Relaxed surfaces of Ba4Bi2O (I4mm)

Miller indices refer to the conventional cell with roughly a = 5.3 Å, c = 19.0 Å. A slab's termination, or an adsorbate's site, needn't be the most stable one. Unless it was free, the lattice is the bulk crystal's, which may come from another functional.

A (001) slab (8 Ba, 4 Bi and 2 O atoms), relaxed in r2SCAN+rVV10 with the first 4 atoms held:
14
Lattice="5.2596 0 0 0 5.2596 0 0 0 31.6315" pbc="T T F"
Bi 2.63 2.63 13.574
Ba 0 0 14.348
Ba 2.63 2.63 17.283
Bi 0 0 17.802
Ba 0 0 7.901
Bi 2.63 2.63 8.399
O 0 0 10.501
Ba 2.63 0 10.885
Ba 0 2.63 10.885
Ba 2.63 0 20.53
Ba 0 2.63 20.53
O 2.63 2.63 20.864
Bi 0 0 23.028
Ba 2.63 2.63 23.51

A (110) slab (16 Ba, 8 Bi and 4 O atoms), relaxed in r2SCAN+rVV10 with the first 12 atoms held:
28
Lattice="7.4382 0 0 -3.7191 9.3832 0 0 0 30.6763" pbc="T T F"
Bi 0 0.515 13.479
O 3.719 2.698 13.479
Bi 0 5.67 13.479
Ba 3.719 6.445 13.479
Ba 0 9.379 13.479
Ba 1.86 3.058 15.338
Ba 5.579 3.058 15.338
Bi 3.719 0.515 17.198
O 0 2.698 17.198
Bi 3.719 5.67 17.198
Ba 0 6.445 17.198
Ba 3.719 9.379 17.198
Ba 1.956 3.002 8.124
Bi 3.64 0.455 9.742
O 0.263 2.602 9.75
Bi 3.554 5.693 9.822
Ba 3.667 9.357 9.905
Ba -0.106 6.463 10.01
Ba 5.56 3.028 11.264
Ba 1.866 3.076 11.764
Ba 5.585 3.076 18.913
Ba 1.841 3.028 19.412
Ba 3.613 6.463 20.667
Ba -0.052 9.357 20.771
Bi -0.079 0.455 20.934
O 3.982 2.602 20.926
Bi -0.166 5.693 20.854
Ba 5.675 3.002 22.552

A (101) slab (12 Ba, 6 Bi and 3 O atoms), relaxed in r2SCAN+rVV10 with the first 7 atoms held:
21
Lattice="5.2596 0 0 -2.6298 9.7447 0 0 0 30.0795" pbc="T T F"
Ba 0 4.786 12.964
Bi 0 8.111 13.896
Ba 0 0.816 14.583
Bi 2.63 3.331 15.288
Ba 2.63 6.902 16.289
O 2.63 9.504 17.018
Ba 2.63 0.106 17.115
Ba 0 6.188 8.406
Bi 0 9.409 9.016
Ba 0 1.949 9.326
Bi 2.63 4.712 10.202
Ba 2.63 8.336 11.298
O 0 1.271 11.861
Ba 2.63 1.586 12.005
Ba 0 3.329 18.006
Bi 0 6.702 19.032
Ba 2.63 9.295 19.702
Bi 2.63 1.905 20.274
Ba 2.63 5.533 21.054
O 2.63 7.858 21.926
Ba 0 8.541 22.19

A (112) slab (32 Ba, 16 Bi and 8 O atoms), relaxed in r2SCAN+rVV10 with the first 26 atoms held:
56
Lattice="10.0933 0 0 0 14.8763 0 0 0 29.6296" pbc="T T F"
Bi 3.901 0 12.453
Bi 3.901 7.438 12.453
Ba 4.621 3.719 12.738
Ba 4.621 11.157 12.738
Ba 0.788 1.86 13.219
Ba 0.788 5.579 13.219
Ba 0.788 9.298 13.219
Ba 0.788 13.017 13.219
Ba 7.349 0 13.819
Ba 7.349 7.438 13.819
Bi 7.831 3.719 14.01
Bi 7.831 11.157 14.01
O 9.861 0 14.815
O 9.861 7.438 14.815
Bi 2.53 3.719 15.91
Bi 2.53 11.157 15.91
Ba 3.25 0 16.195
Ba 3.25 7.438 16.195
Ba 9.511 1.86 16.676
Ba 9.511 5.579 16.676
Ba 9.511 9.298 16.676
Ba 9.511 13.017 16.676
Ba 5.979 3.719 17.277
Ba 5.979 11.157 17.277
Bi 6.461 0 17.468
Bi 6.461 7.438 17.468
O 3.479 0 8.676
Ba 5.804 0 9.208
Bi 5.26 3.928 9.266
Bi 5.26 10.948 9.266
Ba 2.317 1.856 9.473
Ba 6.1 7.438 9.496
Ba 2.317 13.02 9.473
Ba 2.192 5.492 9.856
Ba 2.192 9.385 9.856
Ba 8.582 3.632 10.507
Bi 9.343 7.438 10.527
Ba 8.582 11.245 10.507
Bi 9.281 0 10.551
O 1.159 3.816 11.274
O 1.159 11.06 11.274
O 8.532 3.631 18.382
O 8.532 11.245 18.382
Bi 1.111 7.438 19.33
Bi 1.004 0 19.358
Ba 2.026 3.823 19.397
Ba 2.026 11.053 19.397
Ba 8.067 1.939 20.033
Ba 8.067 12.938 20.033
Ba 8.029 5.575 20.401
Ba 8.029 9.301 20.401
Ba 4.222 0 20.528
Bi 5.084 3.511 20.82
Ba 4.564 7.438 20.824
Bi 5.084 11.366 20.82
O 6.898 7.438 21.231
